Relaxed crystal structures

LaAuO2 (P21/m), relaxed in r2SCAN:
{"group": "P2_1/m", "cell": {"a": 6.612, "b": 3.879, "c": 6.344, "beta": 110.8}, "sites": [["La", "2e", 0.264, 0.25, 0.0484], ["Au", "2e", 0.7739, 0.25, 0.4817], ["O", "2e", 0.656, 0.25, 0.1439], ["O", "2e", 0.8825, 0.25, 0.819]]}
